Relaxed crystal structures

KCr3O8 (C2/m), relaxed in PBE:
{"group": "C2/m", "cell": {"a": 8.859, "b": 5.456, "c": 7.825, "beta": 93.3}, "sites": [["K", "2a", 0, 0, 0], ["Cr", "2c", 0, 0, 0.5], ["Cr", "4i", 0.3623, 0, 0.7038], ["O", "4i", 0.212, 0, 0.5682], ["O", "4i", 0.3144, 0, 0.8994], ["O", "8j", 0.0337, 0.2463, 0.3272]]}

K3CrO4 (I-42m), relaxed in PBE:
{"group": "I-42m", "cell": {"a": 5.726, "c": 10.03}, "sites": [["Cr", "2a", 0, 0, 0], ["K", "2b", 0, 0, 0.5], ["K", "4d", 0, 0.5, 0.25], ["O", "8i", 0.1773, 0.1773, 0.0944]]}

K3FeO4 (I-42m), relaxed in PBE:
{"group": "I-42m", "cell": {"a": 5.454, "c": 11.107}, "sites": [["Fe", "2a", 0, 0, 0], ["K", "2b", 0, 0, 0.5], ["K", "4d", 0, 0.5, 0.25], ["O", "8i", 0.1715, 0.1715, 0.1]]}

KLi2FeO4 (I-42m), relaxed in PBE:
{"group": "I-42m", "cell": {"a": 5.206, "c": 7.58}, "sites": [["Fe", "2a", 0, 0, 0], ["K", "2b", 0, 0, 0.5], ["Li", "4d", 0, 0.5, 0.25], ["O", "8i", 0.1774, 0.1774, 0.1488]]}

KMnO2 (I-42d), relaxed in PBE:
{"group": "I-42d", "cell": {"a": 5.857, "c": 7.3}, "sites": [["Mn", "4a", 0, 0, 0], ["K", "4b", 0, 0, 0.5], ["O", "8d", 0.1244, 0.25, 0.125]]}

KVO2 (I-42d), relaxed in PBE:
{"group": "I-42d", "cell": {"a": 5.809, "c": 7.632}, "sites": [["V", "4a", 0, 0, 0], ["K", "4b", 0, 0, 0.5], ["O", "8d", 0.1287, 0.25, 0.125]]}

K2MnCrO4 (I-4), relaxed in PBE:
{"group": "I-4", "cell": {"a": 5.757, "c": 7.857}, "sites": [["Mn", "2a", 0, 0, 0], ["Cr", "2c", 0, 0.5, 0.25], ["K", "2b", 0, 0, 0.5], ["K", "2d", 0, 0.5, 0.75], ["O", "8g", 0.1266, 0.2732, 0.1261]]}

KFeVO4 (I-4), relaxed in PBE:
{"group": "I-4", "cell": {"a": 5.588, "c": 8.272}, "sites": [["Fe", "2a", 0, 0, 0], ["V", "2c", 0, 0.5, 0.25], ["K", "2d", 0, 0.5, 0.75], ["O", "8g", 0.0971, 0.2627, 0.13]]}

KCoVO4 (I-4), relaxed in PBE:
{"group": "I-4", "cell": {"a": 5.642, "c": 7.794}, "sites": [["Co", "2a", 0, 0, 0], ["V", "2c", 0, 0.5, 0.25], ["K", "2d", 0, 0.5, 0.75], ["O", "8g", 0.1057, 0.2705, 0.1234]]}

KBiMn2O6 (Ima2), relaxed in PBE:
{"group": "Ima2", "cell": {"a": 7.02, "b": 10.224, "c": 7.056}, "sites": [["K", "4b", 0.25, 0.236, 0], ["Bi", "4a", 0, 0, 0.2618], ["Mn", "4a", 0, 0, 0.7284], ["Mn", "4b", 0.25, 0.7423, 0.4627], ["O", "4b", 0.25, 0.0587, 0.7212], ["O", "4b", 0.25, 0.6836, 0.7177], ["O", "8c", 0.058, 0.6204, 0.0157], ["O", "8c", 0.062, 0.6224, 0.4115]]}

KMn2O4 (P21/m), relaxed in PBE:
{"group": "P2_1/m", "cell": {"a": 4.961, "b": 5.728, "c": 6.585, "beta": 103.56}, "sites": [["Mn", "2a", 0, 0, 0], ["Mn", "2e", 0.4952, 0.25, -0.004], ["K", "2e", 0.7081, 0.25, 0.5044], ["O", "4f", 0.3842, 0.0012, 0.1612], ["O", "2e", 0.8818, 0.25, 0.155], ["O", "2e", 0.1169, 0.25, 0.8399]]}
